Relaxed crystal structures

TiAg2 (P4/nmm), relaxed in r2SCAN:
{"group": "P4/nmm", "origin": 2, "cell": {"a": 2.87, "c": 12.526}, "sites": [["Ti", "2c", 0.25, 0.25, 0.0763], ["Ag", "2c", 0.25, 0.25, 0.4169], ["Ag", "2c", 0.25, 0.25, 0.7517]]}

TiV2 (I4/mmm), relaxed in PBEsol:
{"group": "I4/mmm", "cell": {"a": 3.034, "c": 9.237}, "sites": [["Ti", "2a", 0, 0, 0], ["V", "4e", 0, 0, 0.3169]]}

TiRh2 (Pnma), relaxed in r2SCAN:
{"group": "Pnma", "cell": {"a": 5.28, "b": 4.132, "c": 7.831}, "sites": [["Ti", "4c", 0.1858, 0.25, 0.1056], ["Rh", "4c", 0.0438, 0.25, 0.7817], ["Rh", "4c", 0.1678, 0.25, 0.4372]]}

TiRh2 (Cmmm), relaxed in r2SCAN:
{"group": "Cmmm", "cell": {"a": 11.913, "b": 3.852, "c": 3.722}, "sites": [["Ti", "4g", 0.3472, 0, 0], ["Rh", "4h", 0.1669, 0, 0.5], ["Rh", "2c", 0.5, 0, 0.5], ["Rh", "2a", 0, 0, 0]]}
